Relaxed surfaces of AgCuMgGeTe4 (I-4)

Miller indices refer to the conventional cell with roughly a = 6.2 Å, c = 12.3 Å. A slab's termination, or an adsorbate's site, needn't be the most stable one. Unless it was free, the lattice is the bulk crystal's, which may come from another functional.

A (101) slab (3 Ag, 3 Cu, 3 Ge, 3 Mg and 12 Te atoms), relaxed in r2SCAN+rVV10 with the first 10 atoms held:
24
Lattice="6.2835 0 0 -3.1417 6.7714 0 0 0 30.4384" pbc="T T F"
Te 1.406 5.932 12.106
Ag 3.142 3.856 12.766
Te 1.594 1.693 13.593
Cu 0 6.513 14.158
Te -1.406 4.495 14.849
Ge 0 2.398 15.549
Te 4.69 0.388 16.084
Mg 3.142 5.055 16.941
Te 1.406 3.017 17.672
Ag 3.142 0.941 18.332
Te 1.053 4.426 7.734
Ag 3.106 5.959 8.262
Cu 2.781 3.171 9.006
Te 1.86 0.724 9.227
Ge 0.013 5.316 9.979
Te 4.7 3.304 10.558
Mg 0.052 1.162 11.358
Te -1.56 5.532 19.126
Cu 0.084 3.666 19.786
Te 4.956 1.581 20.323
Ge 3.149 6.21 21.137
Te 1.455 4.362 21.797
Mg 2.721 1.927 21.866
Te 1.338 0.029 23.207

A (101) slab (6 Ag, 6 Cu, 6 Ge, 6 Mg and 24 Te atoms), relaxed in r2SCAN+rVV10 with the first 22 atoms held:
48
Lattice="7.4647 0 0 -2.1756 11.3997 0 0 0 31.0987" pbc="T T F"
Te -0.031 1.928 12.106
Te 2.614 7.628 12.106
Ag 4.82 1.227 12.766
Ag 0 6.927 12.766
Te 3.51 3.542 13.593
Te -1.311 9.242 13.593
Cu 1.088 2.959 14.158
Cu 3.732 8.659 14.158
Te -0.151 5.083 14.849
Te 2.494 10.783 14.849
Ge 4.82 4.69 15.549
Ge 0 10.39 15.549
Te 1.023 1.282 16.084
Te 3.668 6.982 16.084
Mg 5.908 0.722 16.941
Mg 1.088 6.422 16.941
Te 4.789 3.155 17.672
Te -0.031 8.855 17.672
Ag 2.176 2.454 18.332
Ag 4.82 8.154 18.332
Te 0.865 4.769 19.159
Te 3.51 10.469 19.159
Te 6.072 2.826 7.899
Te 1.493 8.11 7.9
Ag 6.828 0.373 8.314
Te 2.391 3.962 9.085
Cu 4.042 2.076 9.202
Cu -0.528 7.556 9.176
Te 5.157 9.388 9.259
Ge 2.607 9.104 9.921
Ge -0.002 3.508 9.983
Te 3.653 0.029 10.566
Te 6.22 5.713 10.66
Mg 3.569 5.158 11.268
Mg -1.132 10.886 11.303
Cu 1.132 9.814 19.732
Cu 5.926 4.093 19.783
Te 2.054 0.562 20.376
Te 4.59 6.258 20.366
Ge 6.992 0.363 21.07
Ge 2.112 5.83 21.162
Te 0.831 8.094 21.617
Mg 3.295 2.565 21.749
Te 6.029 2.627 21.866
Mg 5.563 8.132 22.037
Ag 2.693 9.414 22.86
Te 2.141 4.472 23.297
Te 5.022 10.444 23.386

A (103) slab (4 Ag, 4 Cu, 4 Ge, 4 Mg and 16 Te atoms), relaxed in r2SCAN+rVV10 with the first 12 atoms held:
32
Lattice="6.2835 0 0 -3.1417 11.1721 0 0 0 27.4574" pbc="T T F"
Te 1.594 3.584 11.462
Ag 3.142 5.871 11.823
Te 1.406 8 12.285
Mg 3.142 10.132 12.667
Te 4.69 1.212 12.972
Ge 0 3.221 13.51
Te -1.406 5.388 13.947
Cu 0 7.481 14.353
Te -1.548 9.455 14.836
Ag 3.142 0.57 15.197
Te 1.406 2.699 15.659
Mg 3.142 4.831 16.04
Te 2.222 4.261 7.473
Te 1.231 8.671 7.888
Cu 2.559 6.571 8.327
Te 4.136 2.434 8.566
Ag 3.034 10.16 9.069
Mg -0.003 4.129 9.198
Te -1.576 6.434 9.63
Ge -0.035 8.463 10.137
Te -1.253 10.75 10.672
Cu 3.334 1.809 10.871
Te 1.493 7.049 16.37
Ge 3.094 9.065 16.869
Te 4.945 0.157 17.276
Cu 0.18 2.204 17.87
Ag -0.648 6.391 18.024
Te 4.446 3.919 18.314
Mg -0.484 10.924 18.737
Ge 1.776 3.977 18.997
Te -1.922 8.598 19.08
Te 1.321 1.678 20.141

A (112) slab (3 Ag, 3 Cu, 3 Ge, 3 Mg and 12 Te atoms), relaxed in r2SCAN+rVV10 with the first 8 atoms held:
24
Lattice="7.4647 0 0 0 8.8862 0 0 0 22.5596" pbc="T T F"
Te 4.789 0.133 10.835
Te 1.023 6.564 10.77
Te 0.865 2.322 10.984
Te 4.67 4.31 10.997
Ag 2.176 0 11.789
Cu 5.908 2.222 11.789
Ge 2.176 4.443 11.789
Mg 5.908 6.665 11.789
Te 3.732 2.092 7.13
Te 7.434 4.599 7.229
Te 3.518 6.751 7.3
Te 7.291 8.728 7.387
Mg 1.106 2.256 8.139
Ag 4.869 4.45 8.177
Cu 1.112 6.641 8.187
Ge 4.791 8.852 8.182
Mg 3.389 1.864 13.563
Te 5.966 1.935 14.396
Te 2.327 4.321 14.401
Ag 7.091 4.353 14.648
Cu 3.357 6.589 14.618
Te 5.831 6.703 14.559
Te 1.993 8.638 14.621
Ge 7.02 8.795 15.8

A (114) slab (5 Ag, 5 Cu, 5 Ge, 5 Mg and 20 Te atoms), relaxed in r2SCAN+rVV10 with the first 12 atoms held:
40
Lattice="8.8862 0 0 4.4431 10.7213 0 0 0 26.7457" pbc="T T F"
Ge 4.443 7.039 12.088
Ag 8.886 7.039 12.088
Te 8.753 9.821 12.059
Te 4.576 9.654 12.172
Te 6.765 2.609 13.229
Cu 6.665 10.558 13.331
Mg 11.108 10.558 13.331
Te 2.121 2.389 13.378
Te 4.31 6.138 14.545
Ag 4.443 3.356 14.574
Ge 8.886 3.356 14.574
Te 9.019 5.971 14.658
Te 8.993 5.494 7.635
Te 10.778 9.685 8.171
Te 6.727 9.986 8.201
Cu 10.315 7.288 8.745
Mg 7.471 7.444 8.898
Te 8.769 3.135 9.229
Ag 4.262 10.087 9.452
Te 4.616 2.569 9.565
Ge 8.843 10.715 9.574
Mg 2.221 3.392 10.718
Cu 6.756 3.364 10.774
Te 11.248 6.196 10.811
Te 6.535 5.938 11.029
Te 6.746 9.572 15.683
Te 10.842 9.383 15.824
Mg 6.694 6.786 15.92
Cu 11.13 6.777 16.053
Ag 13.221 10.503 16.554
Mg 2.398 3.91 16.668
Te 8.865 2.512 17.051
Te 4.539 2.295 17.23
Ge 8.775 10.387 17.164
Cu 6.64 3.615 17.378
Ge 4.034 7.556 17.952
Te 6.15 5.824 18.441
Te 10.937 5.913 18.527
Ag 8.476 7.248 18.632
Te 8.772 9.768 19.568

A (102) slab (5 Ag, 5 Cu, 5 Ge, 5 Mg and 20 Te atoms), relaxed in r2SCAN+rVV10 with the first 8 atoms held:
40
Lattice="6.2835 0 0 0 17.3739 0 0 0 23.3055" pbc="T T F"
Te 1.548 3.936 11.539
Mg 3.142 1.668 11.677
Ge 3.142 6.011 11.677
Te 1.736 8.222 11.685
Cu 3.142 10.355 11.677
Ag 3.142 14.698 11.677
Te 1.406 16.876 11.716
Te 1.594 12.385 11.767
Te 1.022 4.092 6.877
Te 1.533 8.462 7.127
Te 1.7 12.69 7.179
Te 1.377 16.927 7.387
Ge 2.798 10.49 7.903
Ag 2.458 2.072 8.048
Mg 2.529 5.958 7.985
Cu 2.611 14.851 8.032
Cu 0.333 3.801 9.285
Te 4.692 14.842 9.398
Te 4.866 1.846 9.496
Ag 0.021 8.059 9.509
Mg 0.064 12.664 9.461
Ge 6.211 16.986 9.482
Te 4.757 5.772 9.583
Te 4.67 10.38 9.616
Te 4.691 10.221 13.702
Ge 6.192 12.336 13.825
Te 4.939 14.656 13.799
Ag 0.054 3.827 13.901
Te 4.539 5.967 13.891
Cu 0.106 16.779 13.924
Te 4.743 1.443 13.951
Mg 0.2 8.032 14.068
Mg 2.428 14.634 14.874
Ge 2.637 1.638 15.42
Cu 2.549 5.902 15.446
Ag 2.57 10.029 15.433
Te 1.259 12.431 16.007
Te 1.419 16.89 16.14
Te 1.591 3.758 16.256
Te 1.385 7.842 16.469

A (123) slab (5 Ag, 5 Cu, 5 Ge, 5 Mg and 20 Te atoms), relaxed in r2SCAN+rVV10 with the first 15 atoms held:
40
Lattice="7.4647 0 0 -2.6446 13.7992 0 0 0 25.7045" pbc="T T F"
Te -0.318 6.473 10.805
Ag 2.176 1.848 11.224
Te 3.328 4.354 11.607
Cu 3.263 13.501 11.798
Te 7.027 1.966 12.179
Ge -0.469 11.355 12.373
Te 0.842 13.612 12.602
Mg 3.263 9.209 12.948
Te 4.502 11.688 13.104
Ag -0.469 7.063 13.523
Te 0.683 9.57 13.906
Cu 3.263 4.917 14.098
Te 4.382 7.182 14.478
Ge -0.469 2.771 14.672
Te 0.842 5.028 14.902
Ge 4.744 1.074 7.357
Te 2.381 5.487 7.564
Te 5.877 3.467 7.828
Cu 0.923 3.536 7.924
Te 2.2 1.422 8.391
Te 3.109 13.192 9.228
Ag 2.105 10.716 9.558
Te -0.605 10.739 9.815
Mg -1.724 13.307 9.82
Ge 2.176 6.115 10.012
Cu -1.597 8.468 10.136
Te 3.394 8.451 10.266
Mg 5.886 3.966 10.524
Te 4.418 2.89 15.201
Mg 3.11 0.313 15.368
Ag 4.096 12.421 15.823
Te 0.565 1.08 16.307
Cu 0.594 10.402 16.366
Ge 4.313 8.342 16.872
Mg 0.156 6.674 16.989
Ag 4.71 4.644 17.116
Te -1.834 10.548 17.214
Te 1.701 12.534 17.17
Te 1.87 8.652 17.782
Te 5.396 6.677 18.61

A (213) slab (5 Ag, 5 Cu, 5 Ge, 5 Mg and 20 Te atoms), relaxed in r2SCAN+rVV10 with the first 14 atoms held:
40
Lattice="7.4647 0 0 2.6446 13.7992 0 0 0 25.4983" pbc="T T F"
Ge 4.82 7.66 10.826
Te 7.434 12.327 11.089
Mg 8.553 9.806 11.401
Te 0.865 0.604 11.798
Ag 4.82 11.952 11.976
Te 4.67 2.521 12.326
Cu 5.908 0.298 12.55
Te 1.023 4.757 12.69
Ge 2.176 2.444 13.125
Te 4.789 7.111 13.388
Mg 5.908 4.59 13.7
Te 8.33 9.188 14.098
Ag 2.176 6.736 14.275
Te 4.67 11.105 14.625
Te 6.351 11.752 6.9
Te 2.74 13.15 7.739
Te 4.016 1.688 8.159
Te 7.573 3.865 8.436
Ag 6.628 9.624 8.427
Cu 4.397 11.373 8.441
Ge 7.732 13.172 8.601
Mg 1.321 1.5 9.117
Te 3.574 5.914 9.344
Ag 5.169 3.664 9.755
Te 7.339 7.65 10.052
Cu 1.226 5.275 10.171
Te 3.663 9.993 10.378
Cu 5.918 8.835 14.939
Te 8.536 13.363 14.998
Ge 2.163 11.023 15.486
Mg 5.893 13.295 15.572
Te 2.206 2.006 15.747
Ag 6.978 1.802 16.036
Te 5.762 4.158 16.436
Cu 3.297 4.132 16.514
Te 1.897 6.084 17.016
Te 6.041 8.349 17.444
Mg 3.34 8.326 17.556
Te 2.105 10.717 17.987
Ge 6.903 5.938 18.157

A (116) slab (6 Ag, 6 Cu, 6 Ge, 6 Mg and 24 Te atoms), relaxed in r2SCAN+rVV10 with the first 16 atoms held:
48
Lattice="8.8862 0 0 0 14.6168 0 0 0 24.044" pbc="T T F"
Ag 0 4.923 10.847
Ge 4.443 4.923 10.847
Cu 2.222 12.232 10.847
Mg 6.665 12.232 10.847
Te 6.765 0.364 11.218
Te 2.121 0.121 11.327
Te 8.753 7.67 11.291
Te 4.576 7.486 11.374
Ge 0 0.872 12.67
Ag 4.443 0.872 12.67
Mg 2.222 8.18 12.67
Cu 6.665 8.18 12.67
Te 2.322 10.929 13.041
Te 4.31 3.618 13.115
Te 0.133 3.435 13.197
Te 6.564 10.687 13.15
Te 0.006 1.539 7.212
Te 2.026 8.65 7.235
Te 6.829 8.54 7.43
Te 4.684 0.696 7.841
Ge 3.241 13.175 7.873
Ag 0.613 13.671 7.974
Cu 2.501 6.52 8.224
Cu 7.067 0.955 8.799
Mg 2.206 1.605 8.829
Ag 4.301 8.748 8.845
Ge 0.043 9.033 8.885
Te 2.338 4.407 9.399
Mg 6.677 6.745 9.416
Te 6.499 4.051 9.47
Te 0.106 11.539 9.611
Te 4.347 11.5 9.556
Ge 4.393 11.431 14.47
Cu 2.253 3.89 14.616
Mg 6.636 4.21 14.572
Ag 0.021 11.378 14.55
Te 2.211 6.513 14.867
Te 7.056 6.968 14.896
Te 8.849 14.262 15.004
Mg 2.393 1.026 15.08
Te 4.614 13.958 15.117
Cu 6.661 0.734 15.62
Ag 4.553 7.744 15.576
Ge 0.341 7.293 16.62
Te 3.789 10.117 16.742
Te 5.924 2.746 16.841
Te 1.012 10.001 16.83
Te 3.084 2.97 16.865
